Relaxed point defects in ZnC2O4 (P21/c)

Each is one defect in a periodic cell, named by the atoms that it adds and removes. Nearby atoms may have rearranged, and its site needn't be the most stable one. Unless it was free, the lattice is the bulk crystal's, which may come from another functional.

Zn in place of one C atom (C23O48Zn13, charge -2), loosely relaxed in r2SCAN:
84
Lattice="0 10.2353 0 -7.5971 5.1176 -5.3662 -0.7972 0 10.65" pbc="T T T"
O -7.452 6.511 -3.732
O -5.215 6.552 -3.577
O -7.539 11.779 -3.611
O -5.312 11.698 -3.366
C -6.37 6.926 -3.214
C -6.44 12.207 -3.154
C -6.484 13.477 -2.291
O -7.613 14.021 -2.148
C -6.453 7.828 -1.96
O -7.592 8.529 -1.901
O -5.403 3.675 -1.806
O -5.328 8.604 -1.809
O -3.616 6.229 -1.085
O -3.726 11.226 -1.07
O -6.423 6.773 -0.914
O -1.503 1.069 -0.772
Zn -7.93 5.643 -0.805
O -6.782 11.267 -0.824
O -1.407 6.208 -0.745
C -2.568 5.772 -0.555
C -7.929 10.815 -0.577
C -2.645 10.835 -0.536
Zn -5.339 9.967 -0.381
Zn -5.287 5.377 -0.155
Zn -0.01 5.044 0.068
C -2.72 4.594 0.419
C -8.023 9.614 0.386
C -2.728 9.673 0.472
O -3.896 4.197 0.635
C -7.952 14.531 0.579
O -3.866 9.214 0.734
O -1.661 4.128 0.922
O -6.937 9.195 0.888
O -1.641 9.243 0.962
O -6.915 14.042 1.146
O -3.045 11.976 1.649
O -5.253 6.647 1.661
O -5.266 11.747 1.769
O -3.018 6.641 1.869
C -4.163 7.079 2.142
C -4.176 12.287 2.098
Zn -6.87 7.746 2.518
Zn -1.548 7.76 2.63
Zn -6.86 12.7 2.699
Zn -1.579 2.484 2.84
C -4.243 3.223 3.124
C -4.245 8.243 3.139
O -5.38 8.734 3.371
O -5.391 3.61 3.456
O -3.166 3.736 3.547
O -3.157 8.626 3.646
O -2.004 11.303 4.071
O -6.778 6.107 4.28
O -1.416 6.176 4.343
O -6.861 11.233 4.405
O -4.556 6.187 4.542
O -4.646 11.391 4.706
C -5.692 5.694 4.777
C -5.746 10.849 4.888
Zn -3.048 5.158 5.298
Zn -2.996 10.269 5.32
Zn -8.387 15.348 5.26
C -5.748 4.494 5.743
C -5.776 9.606 5.787
O -1.571 4.054 6.019
O -6.89 9.087 6.039
O -6.88 14.232 5.976
O -4.657 4.081 6.242
O -4.655 9.195 6.219
O -1.556 9.046 6.264
O -2.984 6.654 6.989
O -2.994 11.758 7.044
O -0.762 1.519 7.231
O -0.781 6.491 7.333
C -1.9 1.973 7.494
C -1.89 7.052 7.51
Zn -4.598 7.746 7.846
Zn -4.586 2.553 7.93
C -1.965 3.173 8.455
C -1.961 8.256 8.473
O -3.106 3.646 8.693
O -3.098 8.754 8.689
O -0.878 3.601 8.938
O -0.89 8.646 9.03

Zn in place of one C atom (C23O48Zn13, charge -1, atomic moments summing to 0.8 μB), loosely relaxed in r2SCAN:
84
Lattice="0 10.2353 0 -7.5971 5.1176 -5.3662 -0.7972 0 10.65" pbc="T T T"
Zn -7.583 5.134 -5.348
O -7.44 6.473 -3.677
O -5.2 6.577 -3.574
O -7.545 11.768 -3.615
O -5.314 11.688 -3.39
C -6.353 6.923 -3.188
C -6.444 12.187 -3.162
C -6.455 13.433 -2.266
O -7.604 13.953 -2.065
C -6.459 7.822 -1.938
O -7.597 8.505 -1.87
O -5.382 3.641 -1.808
O -5.334 8.555 -1.726
O -3.57 6.257 -1.083
O -3.716 11.202 -1.061
O -6.47 6.676 -0.913
O -1.494 1.056 -0.764
O -1.359 6.169 -0.78
O -6.781 11.246 -0.831
C -2.528 5.768 -0.569
C -7.926 10.792 -0.581
C -2.635 10.821 -0.522
Zn -5.333 9.974 -0.322
Zn -5.206 5.516 -0.077
Zn -0.018 4.959 0.052
C -2.712 4.595 0.414
C -8.026 9.606 0.401
C -2.709 9.667 0.501
O -3.896 4.224 0.631
C -8.008 14.565 0.582
O -3.847 9.212 0.77
O -1.666 4.11 0.927
O -6.944 9.191 0.913
O -1.62 9.238 0.991
O -6.9 14.258 1.037
O -5.253 6.676 1.689
O -5.306 11.798 1.718
O -3.073 11.984 1.661
O -3.026 6.635 1.883
C -4.209 12.319 2.069
C -4.157 7.094 2.173
Zn -6.864 7.724 2.559
Zn -1.545 7.694 2.653
Zn -6.854 12.631 2.806
Zn -1.624 2.545 2.854
C -4.281 3.254 3.088
C -4.229 8.254 3.172
O -5.433 3.655 3.397
O -5.365 8.745 3.401
O -3.207 3.747 3.54
O -3.138 8.632 3.678
O -2.009 11.309 4.072
Zn -0.335 0.412 4.202
O -6.783 6.12 4.3
O -1.415 6.146 4.328
O -6.899 11.19 4.378
O -4.558 6.183 4.549
O -4.702 11.431 4.672
C -5.696 5.697 4.787
C -5.777 10.846 4.874
Zn -3.057 5.135 5.294
Zn -3.083 10.381 5.31
C -5.751 4.49 5.749
C -5.776 9.621 5.8
O -1.579 4.057 6.041
O -6.885 14.233 5.988
O -6.877 9.083 6.067
O -4.66 4.067 6.235
O -1.591 9.123 6.18
O -4.645 9.247 6.241
O -2.972 6.665 6.974
O -2.988 11.74 7.025
O -0.751 1.491 7.204
O -0.749 6.589 7.234
C -1.886 1.945 7.475
C -1.884 7.07 7.481
Zn -4.601 7.769 7.864
Zn -4.578 12.76 7.933
C -1.955 3.136 8.45
C -1.95 8.254 8.474
O -3.093 3.612 8.689
O -3.08 8.749 8.705
O -0.868 3.557 8.947
O -0.862 8.657 8.983

Zn in place of one C atom (C23O48Zn13, charge -3, atomic moments summing to 0.7 μB), loosely relaxed in r2SCAN:
84
Lattice="0 10.2353 0 -7.5971 5.1176 -5.3662 -0.7972 0 10.65" pbc="T T T"
Zn -7.592 5.122 -5.334
O -7.455 6.498 -3.67
O -7.532 11.802 -3.581
O -5.22 6.522 -3.523
O -5.307 11.737 -3.334
C -6.372 6.91 -3.158
C -6.444 12.239 -3.124
C -6.509 13.499 -2.243
O -7.635 14.007 -2.051
C -6.436 7.841 -1.928
O -7.582 8.53 -1.871
O -5.414 3.716 -1.779
O -5.318 8.642 -1.84
O -3.619 6.222 -1.068
O -3.733 11.207 -0.988
O -6.353 6.848 -0.845
O -6.765 11.317 -0.818
O -1.516 1.057 -0.655
O -1.413 6.214 -0.712
C -7.913 10.868 -0.582
C -2.571 5.76 -0.54
C -2.65 10.804 -0.463
Zn -5.334 9.969 -0.379
Zn -5.32 5.267 -0.276
Zn -7.979 6.1 -0.211
C -8.013 9.654 0.342
C -2.724 4.567 0.415
C -2.73 9.608 0.494
O -3.902 4.171 0.632
C -7.919 14.56 0.589
O -3.87 9.143 0.735
O -1.665 4.102 0.92
O -6.929 9.243 0.862
O -1.641 9.174 0.978
O -6.89 13.931 1.028
O -5.272 6.634 1.709
O -3.035 11.909 1.734
O -5.256 11.705 1.789
O -3.034 6.611 1.929
C -4.175 12.254 2.13
C -4.184 7.066 2.177
Zn -6.904 7.815 2.54
Zn -1.545 7.728 2.686
Zn -6.87 12.672 2.656
Zn -1.562 2.45 2.873
C -4.259 3.228 3.103
C -4.252 8.264 3.139
O -5.414 3.615 3.412
O -5.385 8.766 3.365
O -3.189 3.759 3.517
O -3.166 8.668 3.633
O -1.966 1.189 4.242
O -6.798 6.128 4.332
O -1.407 6.225 4.344
O -6.872 11.224 4.397
O -4.572 6.204 4.575
O -4.662 11.399 4.709
C -5.709 5.705 4.802
C -5.759 10.854 4.894
Zn -3.065 5.123 5.269
Zn -2.992 10.337 5.415
C -5.752 4.486 5.74
C -5.784 9.614 5.798
O -1.552 4.056 5.915
O -6.892 9.081 6.038
O -6.886 14.227 5.977
O -4.658 4.066 6.214
O -1.522 8.994 6.164
O -4.661 9.208 6.233
O -2.999 6.647 6.984
O -3.02 11.722 7.092
O -0.742 1.594 7.191
O -0.802 6.45 7.345
C -1.923 2.041 7.546
C -1.901 7.034 7.501
Zn -4.599 7.743 7.853
Zn -4.549 12.754 7.981
C -1.988 3.149 8.419
C -1.955 8.251 8.45
O -3.146 3.652 8.74
O -3.085 8.76 8.668
O -0.864 3.644 8.912
O -0.876 8.646 8.982
Zn -0.83 4.885 10.521

Zn in place of one O atom (C24O47Zn13, charge +2), loosely relaxed in r2SCAN:
84
Lattice="0 10.2353 0 -7.5971 5.1176 -5.3662 -0.7972 0 10.65" pbc="T T T"
O -7.46 11.658 -3.691
O -7.619 6.707 -3.605
O -5.225 11.746 -3.47
O -5.38 6.612 -3.385
C -6.385 12.149 -3.222
C -6.504 7.105 -3.132
Zn -3.817 2.696 -2.671
Zn -3.829 7.623 -2.615
C -6.531 8.294 -2.16
C -6.513 13.333 -2.241
O -7.704 13.694 -1.984
O -7.655 8.798 -1.898
O -5.473 3.603 -1.755
O -5.433 8.688 -1.668
O -3.773 6.189 -0.985
O -3.74 11.33 -0.977
O -6.921 6.097 -0.872
O -1.5 1.152 -0.773
O -1.532 6.256 -0.76
O -6.81 11.296 -0.707
C -2.666 5.762 -0.538
C -2.639 10.912 -0.523
C -7.932 10.813 -0.437
Zn -5.319 10.161 -0.105
Zn -5.365 5.173 0.091
C -2.725 4.541 0.378
C -8.013 9.62 0.523
C -2.68 9.736 0.47
O -3.829 4.016 0.644
O -3.78 9.183 0.681
O -1.601 4.149 0.837
O -6.97 14.323 0.916
O -6.918 9.174 0.976
O -1.59 9.441 1.081
O -5.248 6.642 1.663
O -5.145 11.7 1.799
O -3.029 6.49 1.887
C -4.137 7.032 2.13
O -2.913 11.707 2.132
C -4.112 12.169 2.302
Zn -1.548 2.99 2.417
Zn -6.828 7.717 2.651
Zn -6.842 12.783 2.718
Zn -1.463 7.226 2.769
C -4.146 8.275 3.037
Zn -1.714 10.289 3.039
C -4.198 3.197 3.175
O -5.251 8.782 3.314
O -5.349 3.643 3.398
O -3.001 8.688 3.443
O -3.112 3.693 3.596
O -6.746 6.226 4.321
O -6.67 11.248 4.316
O -1.443 6.101 4.446
C -0.391 0.358 4.576
O -4.519 6.237 4.605
O -4.446 11.213 4.68
C -5.668 5.783 4.827
C -5.62 10.784 4.852
Zn -8.366 10.284 5.116
Zn -8.367 5.189 5.163
Zn -3.071 5.18 5.488
C -0.452 9.58 5.747
C -5.784 4.582 5.797
C -5.815 9.59 5.815
Zn -3.192 10.24 5.915
O -6.968 9.149 5.998
O -6.928 14.348 6.013
O -1.564 4.051 6.131
O -1.607 9.177 6.08
O -4.702 4.147 6.303
O -4.766 9.128 6.375
O -2.991 1.591 7.089
O -2.975 6.667 7.064
O -0.754 1.513 7.258
O -0.742 6.637 7.303
C -1.865 2.01 7.531
C -1.885 7.105 7.543
C -1.93 3.223 8.464
C -1.974 8.31 8.499
O -3.065 3.712 8.689
O -3.118 8.789 8.716
O -0.836 3.652 8.939
O -0.886 8.739 8.99

Zn in place of one O atom (C24O47Zn13, charge -2), loosely relaxed in r2SCAN:
84
Lattice="0 10.2353 0 -7.5971 5.1176 -5.3662 -0.7972 0 10.65" pbc="T T T"
O -7.576 6.464 -3.723
O -5.317 6.518 -3.39
O -7.558 11.594 -3.397
O -5.31 11.654 -3.337
C -6.492 7.058 -3.208
C -6.445 12.108 -3
Zn -3.935 7.719 -2.654
C -6.671 8.196 -2.456
C -6.509 13.354 -2.159
O -7.632 13.889 -1.95
O -5.504 8.659 -1.798
O -5.405 3.586 -1.709
O -3.734 11.322 -1.033
O -3.683 6.162 -0.904
O -1.506 1.112 -0.782
O -1.449 6.242 -0.696
O -6.831 11.428 -0.673
O -6.785 6.095 -0.601
C -2.649 10.879 -0.55
C -7.905 5.602 -0.391
C -2.584 5.753 -0.445
Zn -5.401 10.087 -0.385
Zn -5.252 4.999 -0.083
Zn -0.011 0.051 0.091
C -2.739 9.668 0.403
C -2.612 4.545 0.495
C -8.008 14.632 0.534
O -3.891 9.194 0.609
O -3.731 4.024 0.727
O -6.979 9.127 0.726
O -1.495 4.142 0.939
O -1.663 9.223 0.884
O -6.919 14.194 1.002
O -5.212 6.647 1.659
O -5.176 11.748 1.785
O -2.993 6.62 1.99
O -2.945 11.648 2.015
C -4.142 7.099 2.162
C -4.076 12.162 2.238
Zn -6.838 7.817 2.283
Zn -6.796 12.785 2.637
Zn -1.317 2.205 2.904
Zn -0.298 4.573 2.872
Zn -1.578 7.582 3.042
C -4.11 3.163 3.145
C -4.257 8.34 3.068
O -5.398 8.837 3.214
O -5.249 3.671 3.354
O -3.012 3.58 3.608
O -3.195 8.78 3.607
O -6.8 6.108 4.332
O -6.728 11.377 4.368
O -1.409 0.922 4.494
O -4.587 6.242 4.629
O -1.571 6.424 4.641
C -0.422 5.613 4.663
O -4.501 11.39 4.671
C -5.718 5.722 4.845
C -5.646 10.905 4.85
Zn -8.329 10.149 4.963
Zn -3.067 10.184 5.405
Zn -3.058 5.333 5.482
C -5.741 9.615 5.649
C -0.49 4.519 5.651
O -6.857 9.057 5.695
C -5.768 4.501 5.793
O -1.627 4.063 6.022
O -6.886 14.202 5.985
O -1.564 9.07 6.124
O -4.67 9.165 6.181
O -4.668 4.091 6.289
O -2.983 11.721 7.029
O -0.753 1.466 7.25
O -3.013 6.606 7.17
O -0.776 6.538 7.423
C -1.892 1.947 7.475
C -1.907 7.045 7.616
Zn -4.62 2.577 7.914
C -1.966 3.183 8.374
C -1.987 8.303 8.485
O -3.094 3.652 8.652
O -3.138 8.787 8.666
O -0.859 3.642 8.793
O -0.902 8.754 8.95

Zn in place of one O atom (C24O47Zn13, charge -4, atomic moments summing to 1.4 μB), loosely relaxed in r2SCAN:
84
Lattice="0 10.2353 0 -7.5971 5.1176 -5.3662 -0.7972 0 10.65" pbc="T T T"
O -7.494 6.372 -3.698
O -7.466 11.544 -3.6
O -5.279 6.387 -3.312
O -5.232 11.554 -3.336
C -6.442 6.828 -3.108
C -6.387 12.016 -3.138
Zn -3.78 2.591 -2.665
Zn -3.857 7.614 -2.522
C -6.494 13.297 -2.301
C -6.62 8.047 -2.246
O -7.823 8.502 -2.149
O -7.644 13.77 -2.133
O -5.417 3.564 -1.877
O -5.585 8.63 -1.814
O -3.728 6.406 -0.917
O -3.705 11.421 -0.914
O -6.78 6.42 -0.797
O -1.453 6.419 -0.712
O -6.802 11.34 -0.699
O -1.491 1.251 -0.558
C -2.61 5.881 -0.462
C -7.928 10.759 -0.45
C -2.634 10.959 -0.435
Zn -5.333 5.397 0.062
Zn -5.338 10.432 0.226
C -2.719 4.675 0.277
C -7.967 9.617 0.384
C -2.719 9.662 0.381
O -3.85 4.119 0.523
O -3.867 9.185 0.566
O -1.574 4.138 0.709
O -6.911 14.485 0.714
O -1.637 9.171 0.802
O -6.866 9.18 0.937
O -5.232 11.864 1.682
Zn -1.427 2.574 1.793
O -5.296 6.619 1.775
O -2.98 11.689 2.025
O -3.043 6.481 2.078
Zn -6.797 13.211 2.217
C -4.172 7.071 2.284
C -4.13 12.258 2.276
Zn -6.808 7.811 2.493
Zn -1.544 7.443 2.848
C -4.223 8.228 3.099
C -4.227 3.08 3.21
O -5.359 3.68 3.388
O -5.355 8.811 3.366
O -3.087 8.666 3.623
O -3.144 3.437 3.899
O -1.463 6.096 4.432
O -6.765 6.123 4.496
O -6.68 11.255 4.489
Zn -1.763 2.23 4.651
O -4.552 6.18 4.804
O -4.467 11.135 4.833
C -0.431 0.844 4.911
C -5.687 5.659 4.952
C -5.655 10.707 4.958
Zn -8.389 15.274 5.234
Zn -3.191 9.724 5.3
Zn -3.026 5.1 5.368
C -0.467 9.925 5.653
C -5.763 4.371 5.778
C -5.849 9.429 5.789
O -1.528 3.877 5.949
O -6.897 14.093 5.945
O -7.019 9.02 5.959
O -1.553 9.29 6.06
O -4.676 3.94 6.269
O -4.8 8.899 6.288
O -2.899 6.665 7.075
O -2.935 1.533 7.222
O -0.667 6.756 7.338
C -1.835 7.177 7.541
O -0.734 1.45 7.659
C -1.862 1.992 7.726
C -1.944 3.341 8.418
C -1.976 8.431 8.406
O -3.087 3.846 8.529
O -3.134 8.886 8.607
O -0.856 3.84 8.842
O -0.903 8.906 8.888
Zn -0.802 5.233 10.54

Zn in place of one O atom (C24O47Zn13, charge +3, atomic moments summing to 0.7 μB), loosely relaxed in r2SCAN:
84
Lattice="0 10.2353 0 -7.5971 5.1176 -5.3662 -0.7972 0 10.65" pbc="T T T"
O -7.478 11.711 -3.634
O -7.697 6.638 -3.393
O -5.253 11.804 -3.398
O -5.446 6.552 -3.289
C -6.411 12.224 -3.177
C -6.545 7.084 -3.037
Zn -3.814 2.738 -2.687
Zn -3.845 7.581 -2.594
C -6.546 13.468 -2.259
C -6.536 8.363 -2.177
O -7.755 13.868 -2.061
O -7.641 8.916 -1.944
O -5.522 3.738 -1.757
O -5.424 8.741 -1.709
O -3.784 6.163 -0.958
O -3.727 11.402 -0.98
O -1.476 1.176 -0.798
O -6.972 6.306 -0.661
O -1.544 6.253 -0.733
O -6.819 11.382 -0.66
C -2.625 10.947 -0.568
C -2.667 5.738 -0.521
C -7.931 10.858 -0.418
Zn -5.318 10.216 -0.115
Zn -5.302 5.148 0.146
C -2.679 9.714 0.348
C -2.711 4.502 0.382
C -7.999 9.63 0.499
O -3.805 3.956 0.649
O -3.774 9.17 0.576
O -1.585 4.116 0.837
O -6.901 9.185 0.945
O -1.564 9.363 0.891
O -6.974 14.311 0.872
O -5.248 6.638 1.644
O -5.083 11.599 1.849
O -3.032 6.452 1.889
C -4.127 7.023 2.109
O -2.848 11.672 2.223
C -4.064 12.097 2.358
Zn -1.576 3.038 2.497
Zn -6.811 7.745 2.632
Zn -1.484 7.214 2.795
Zn -1.485 10.234 2.751
Zn -6.814 12.588 2.808
C -4.104 8.296 2.985
C -4.215 3.154 3.189
O -2.945 8.719 3.348
O -5.205 8.8 3.279
O -5.381 3.58 3.378
O -3.153 3.702 3.613
O -6.742 6.239 4.293
O -6.705 11.206 4.37
O -1.448 6.147 4.476
O -4.518 6.242 4.6
C -0.36 0.524 4.748
C -5.668 5.789 4.808
O -4.482 11.187 4.751
Zn -8.344 5.103 4.94
C -5.647 10.747 4.906
Zn -3.075 5.156 5.469
C -5.799 4.591 5.781
C -0.482 9.574 5.813
C -5.838 9.541 5.852
O -6.995 9.106 6.016
Zn -3.236 10.227 5.974
O -6.95 14.362 5.975
O -1.545 4.028 6.074
O -1.626 9.149 6.058
O -4.725 4.159 6.303
O -4.787 9.069 6.399
O -2.989 1.591 7.091
O -2.986 6.606 7.075
O -0.75 1.502 7.264
O -0.747 6.567 7.317
C -1.861 2.013 7.52
C -1.892 7.039 7.545
C -1.927 3.24 8.435
C -1.966 8.265 8.459
O -3.059 3.74 8.659
O -3.095 8.78 8.655
O -0.83 3.668 8.905
O -0.861 8.695 8.918
Zn -0.796 5.117 10.496

Zn in place of one O atom (C24O47Zn13, charge +1, atomic moments summing to 0.7 μB), loosely relaxed in r2SCAN:
84
Lattice="0 10.2353 0 -7.5971 5.1176 -5.3662 -0.7972 0 10.65" pbc="T T T"
O -7.429 11.573 -3.692
O -7.618 6.657 -3.576
O -5.194 11.677 -3.454
O -5.377 6.569 -3.349
C -6.358 12.081 -3.23
C -6.505 7.049 -3.077
Zn -3.805 2.671 -2.67
Zn -3.832 7.624 -2.622
C -6.506 13.295 -2.301
C -6.549 8.255 -2.139
O -7.693 13.665 -2.097
O -7.667 8.794 -1.918
O -5.468 13.811 -1.81
O -5.448 8.672 -1.664
O -3.743 6.213 -0.991
O -3.745 11.331 -0.955
O -6.888 6.197 -0.859
O -1.51 1.177 -0.72
O -1.509 6.263 -0.73
O -6.817 11.281 -0.704
C -2.649 5.775 -0.527
C -2.645 10.92 -0.49
C -7.94 10.795 -0.44
Zn -5.325 10.133 -0.11
Zn -5.417 5.19 -0.041
C -2.745 4.55 0.383
C -8.016 9.606 0.527
C -2.685 9.731 0.484
O -3.867 4.048 0.615
O -3.786 9.172 0.685
O -1.635 4.134 0.857
O -6.978 14.393 0.882
O -6.922 9.166 0.984
O -1.593 9.426 1.075
O -5.246 6.635 1.689
O -5.176 11.739 1.753
O -3.025 6.48 1.897
C -4.135 7.025 2.142
O -2.949 11.69 2.119
C -4.136 12.175 2.278
Zn -1.559 2.933 2.432
Zn -6.868 13.017 2.437
Zn -1.451 7.218 2.749
Zn -6.812 7.709 2.665
C -4.128 8.274 3.041
Zn -1.631 10.296 3.123
C -4.216 3.195 3.162
O -5.236 8.782 3.316
O -5.361 3.664 3.372
O -2.985 8.683 3.437
O -3.128 3.671 3.605
O -6.669 11.232 4.339
O -1.447 6.08 4.435
O -6.747 6.234 4.361
O -4.522 6.237 4.637
C -0.456 0.504 4.695
O -4.448 11.221 4.696
C -5.671 5.778 4.854
C -5.623 10.771 4.862
Zn -8.34 10.278 5.14
Zn -8.373 5.186 5.18
Zn -3.069 5.169 5.489
C -0.486 9.706 5.709
C -5.781 4.556 5.792
C -5.784 9.559 5.813
Zn -3.152 10.266 5.87
O -6.932 9.099 5.985
O -1.613 9.176 6.05
O -6.923 14.313 5.99
O -1.566 4.039 6.14
O -4.699 4.114 6.292
O -4.728 9.11 6.371
O -2.979 1.578 7.137
O -2.97 6.659 7.074
O -0.737 6.672 7.286
O -0.752 1.484 7.402
C -1.883 7.128 7.53
C -1.864 2.002 7.602
C -1.94 3.247 8.484
C -1.973 8.341 8.478
O -3.079 3.739 8.69
O -3.123 8.791 8.721
O -0.887 8.799 8.946
O -0.847 3.685 8.951

Zn in place of one O atom (C24O47Zn13, charge -1, atomic moments summing to 0.7 μB), loosely relaxed in r2SCAN:
84
Lattice="0 10.2353 0 -7.5971 5.1176 -5.3662 -0.7972 0 10.65" pbc="T T T"
O -7.545 6.53 -3.613
O -5.29 6.528 -3.359
O -7.561 11.565 -3.375
O -5.313 11.648 -3.319
C -6.434 7.062 -3.163
C -6.45 12.087 -2.981
Zn -3.843 7.685 -2.621
C -6.541 8.285 -2.43
C -6.52 13.354 -2.15
O -7.645 13.89 -1.961
O -5.421 8.724 -1.847
O -5.418 3.582 -1.698
O -3.708 11.33 -1.018
O -3.681 6.167 -0.894
O -1.484 1.126 -0.733
O -6.792 6.142 -0.669
O -1.45 6.244 -0.683
O -6.843 11.417 -0.695
C -2.629 10.879 -0.531
C -7.912 5.649 -0.444
C -2.583 5.754 -0.429
Zn -5.378 10.179 -0.278
Zn -5.271 5.02 -0.058
Zn -0.008 0.011 0.082
C -2.728 9.649 0.397
C -2.616 4.543 0.515
C -8.01 14.684 0.498
O -3.878 9.165 0.589
O -3.735 4.018 0.725
O -6.975 9.119 0.693
O -1.653 9.21 0.889
O -1.501 4.138 0.977
O -6.917 14.253 0.97
O -5.221 6.642 1.653
O -5.25 11.722 1.718
O -3.026 11.564 1.923
O -3.003 6.614 1.995
C -4.153 7.093 2.164
C -4.139 12.106 2.166
Zn -6.842 7.826 2.268
Zn -6.813 12.822 2.614
Zn -1.471 2.17 2.792
Zn -0.295 4.566 2.885
Zn -1.593 7.581 3.05
C -4.125 3.098 3.087
C -4.269 8.33 3.08
O -5.415 8.821 3.233
O -5.234 3.645 3.328
O -3 3.474 3.53
O -3.21 8.776 3.617
O -6.732 11.356 4.348
O -1.418 0.967 4.445
O -6.813 6.102 4.38
O -4.592 6.212 4.636
O -4.507 11.367 4.65
C -0.442 5.616 4.669
O -1.584 6.425 4.656
C -5.653 10.89 4.828
C -5.723 5.699 4.861
Zn -8.329 10.153 4.94
Zn -3.072 10.208 5.417
Zn -3.058 5.339 5.514
C -0.497 4.515 5.642
C -5.754 9.612 5.674
C -5.765 4.478 5.81
O -6.888 9.09 5.767
O -1.631 4.054 6.015
O -6.889 14.196 6.022
O -1.558 9.109 6.099
O -4.688 9.162 6.193
O -4.665 4.067 6.298
O -2.984 11.72 7.036
O -0.751 1.469 7.24
O -3.004 6.619 7.184
O -0.769 6.548 7.407
C -1.89 1.947 7.475
C -1.89 7.061 7.614
Zn -4.621 12.808 7.941
C -1.963 3.18 8.383
C -1.952 8.323 8.481
O -3.088 3.65 8.666
O -3.095 8.815 8.67
O -0.851 3.637 8.796
O -0.862 8.767 8.944

Zn in place of one O atom (C24O47Zn13, charge -3, atomic moments summing to 2 μB), loosely relaxed in r2SCAN:
84
Lattice="0 10.2353 0 -7.5971 5.1176 -5.3662 -0.7972 0 10.65" pbc="T T T"
O -7.465 6.374 -3.699
O -7.462 11.564 -3.619
O -5.253 6.397 -3.296
O -5.231 11.575 -3.347
C -6.421 6.836 -3.103
C -6.383 12.034 -3.145
Zn -3.788 2.608 -2.656
Zn -3.858 7.683 -2.584
C -6.501 13.304 -2.288
C -6.61 8.054 -2.245
O -7.811 8.514 -2.15
O -7.646 13.774 -2.115
O -5.428 3.575 -1.843
O -5.573 8.628 -1.804
O -3.706 6.372 -0.931
O -3.706 11.432 -0.901
O -6.807 6.424 -0.789
O -1.476 6.391 -0.677
O -6.808 11.327 -0.712
O -1.491 1.268 -0.541
C -2.62 5.912 -0.458
C -7.934 10.753 -0.452
C -2.632 10.972 -0.426
Zn -5.408 5.337 0.004
Zn -5.346 10.425 0.214
C -2.735 4.643 0.36
C -7.969 9.625 0.399
C -2.711 9.661 0.367
O -3.851 4.122 0.535
O -3.855 9.175 0.556
O -6.938 14.466 0.711
O -1.621 4.15 0.783
O -1.63 9.162 0.777
O -6.869 9.185 0.95
O -5.274 6.578 1.703
O -5.243 11.854 1.679
Zn -1.407 2.517 1.872
O -3.004 6.459 1.971
O -2.993 11.671 2.01
C -4.151 7.029 2.206
Zn -6.796 13.197 2.23
C -4.14 12.247 2.275
Zn -6.793 7.777 2.454
Zn -1.521 7.408 2.853
C -4.2 8.167 3.048
C -4.222 3.069 3.209
O -5.329 8.737 3.333
O -5.351 3.676 3.385
O -3.068 8.603 3.573
O -3.136 3.433 3.89
O -1.47 6.089 4.425
O -6.754 6.12 4.471
O -6.672 11.26 4.475
Zn -1.783 2.244 4.714
O -4.546 6.177 4.773
O -4.461 11.13 4.793
C -0.462 0.847 4.92
C -5.679 5.657 4.935
C -5.646 10.708 4.938
Zn -3.18 9.709 5.217
Zn -8.351 10.353 5.212
Zn -8.378 15.275 5.22
Zn -3.024 5.101 5.384
C -0.491 9.922 5.652
C -5.755 4.384 5.786
C -5.834 9.436 5.782
O -1.536 3.895 5.984
O -6.999 9.028 5.977
O -1.58 9.282 6.042
O -6.887 14.106 5.954
O -4.668 3.965 6.291
O -4.78 8.909 6.266
O -2.911 6.67 7.092
O -2.947 1.602 7.232
O -0.681 6.756 7.34
C -1.841 7.197 7.525
O -0.762 1.499 7.664
C -1.881 2.054 7.753
C -1.971 8.458 8.385
C -1.967 3.372 8.501
O -3.131 8.899 8.605
O -3.118 3.86 8.676
O -0.883 3.867 8.927
O -0.897 8.927 8.866

Zn in place of one O atom (C24O47Zn13, charge -5, atomic moments summing to 2 μB), loosely relaxed in r2SCAN:
84
Lattice="0 10.2353 0 -7.5971 5.1176 -5.3662 -0.7972 0 10.65" pbc="T T T"
O -7.473 6.3 -3.711
O -7.473 11.474 -3.554
O -5.257 6.348 -3.315
O -5.233 11.5 -3.304
C -6.429 6.778 -3.124
C -6.396 11.95 -3.082
Zn -3.785 2.555 -2.662
Zn -3.862 7.612 -2.524
C -6.628 8.003 -2.291
C -6.493 13.248 -2.295
O -7.632 13.764 -2.162
O -5.606 8.613 -1.864
O -5.416 13.769 -1.885
O -3.734 6.416 -0.897
O -3.697 11.453 -0.905
O -6.769 6.408 -0.805
O -1.46 6.429 -0.681
O -6.816 11.441 -0.639
O -1.484 1.273 -0.529
C -2.617 5.882 -0.453
C -7.943 10.761 -0.414
C -2.632 10.977 -0.423
Zn -5.339 5.412 0.087
Zn -5.39 10.413 0.192
C -2.723 4.678 0.28
C -7.956 9.643 0.328
C -2.725 9.676 0.361
O -3.861 4.135 0.53
O -3.872 9.191 0.538
O -1.581 4.125 0.695
O -6.909 14.503 0.722
O -1.648 9.17 0.781
O -6.82 9.139 0.867
Zn -1.416 2.508 1.719
O -5.225 11.812 1.707
O -5.289 6.657 1.778
O -2.97 11.646 2.04
O -3.033 6.562 2.065
Zn -6.767 13.167 2.155
C -4.172 7.121 2.293
C -4.121 12.226 2.286
Zn -6.816 7.904 2.407
Zn -1.546 7.425 2.969
C -4.233 8.263 3.123
C -4.205 3.074 3.186
O -0.243 3.318 3.151
O -5.345 3.677 3.34
O -5.373 8.834 3.386
O -3.101 8.707 3.652
O -3.126 3.459 3.848
O -6.761 6.084 4.504
O -1.516 6.168 4.495
O -6.694 11.272 4.514
Zn -1.68 2.312 4.646
O -4.554 6.154 4.811
C -0.431 0.845 4.891
O -4.492 11.175 4.87
C -5.682 5.619 4.952
C -5.671 10.724 4.984
Zn -8.381 15.225 5.236
Zn -3.185 9.792 5.322
Zn -2.987 5.117 5.387
C -0.464 9.936 5.641
C -5.747 4.321 5.762
C -5.852 9.426 5.784
O -1.534 3.856 5.937
O -7.015 8.995 5.931
O -6.878 14.034 5.923
O -1.55 9.296 6.048
O -4.662 3.892 6.254
O -4.798 8.904 6.282
O -2.906 6.661 7.129
O -2.911 1.528 7.234
O -0.679 6.768 7.406
C -1.844 7.193 7.58
O -0.712 1.492 7.66
C -1.845 2.024 7.721
C -1.96 3.373 8.394
C -1.994 8.466 8.406
O -3.117 3.845 8.533
O -3.155 8.919 8.594
O -0.885 3.897 8.824
O -0.923 8.95 8.88
Zn -0.8 5.24 10.566
